Relaxed surfaces of CsZnInTe3 (C2/c)

Miller indices refer to the conventional cell with roughly a = 12.2 Å, b = 12.2 Å, c = 24.3 Å, beta = 97.2°. A slab's termination, or an adsorbate's site, needn't be the most stable one. Unless it was free, the lattice is the bulk crystal's, which may come from another functional.

A (001) slab (8 Cs, 8 In, 24 Te and 8 Zn atoms), relaxed in r2SCAN:
48
Lattice="8.7687 0 0 -0.0008 8.7687 0 0 0 37.9786" pbc="T T F"
Te 0 1.101 8.122
Te 8.767 5.477 8.122
Cs 4.383 1.096 9.034
Cs 4.383 5.483 9.034
In -0.001 7.674 9.849
In -0.001 3.289 9.862
Te 2.324 3.289 11.434
Te 6.443 3.289 11.433
Te 2.318 7.674 11.428
Te 6.448 7.674 11.427
Zn 2.172 1.112 12.947
Zn 6.596 1.113 12.946
Zn 2.172 5.466 12.947
Zn 6.595 5.466 12.946
Te -0.001 0.931 14.464
Te 4.384 0.939 14.459
Te -0.001 5.648 14.464
Te 4.384 5.639 14.459
In 0 3.289 15.943
In 4.384 3.289 15.951
Cs 2.195 7.674 17.056
Cs 6.572 7.674 17.059
Te 2.189 3.29 17.702
Te 6.579 3.289 17.701
Te 0.003 7.672 20.277
Te 4.382 7.672 20.277
Cs 4.388 3.288 20.919
Cs 8.765 3.288 20.923
In 2.192 7.672 22.036
In 6.577 7.672 22.027
Te 2.193 1.262 23.514
Te 6.577 1.253 23.519
Te 2.193 5.314 23.514
Te 6.577 5.322 23.519
Zn 0.021 1.08 25.032
Zn 4.365 1.08 25.032
Zn 0.02 5.496 25.032
Zn 4.365 5.496 25.032
Te 4.517 7.672 26.545
Te 8.637 7.672 26.545
Te 4.513 3.288 26.551
Te 8.642 3.288 26.551
In 2.193 3.288 28.129
In 2.193 7.673 28.117
Cs 6.579 1.097 28.945
Cs 6.577 5.479 28.945
Te 2.193 1.092 29.857
Te 2.194 5.485 29.856
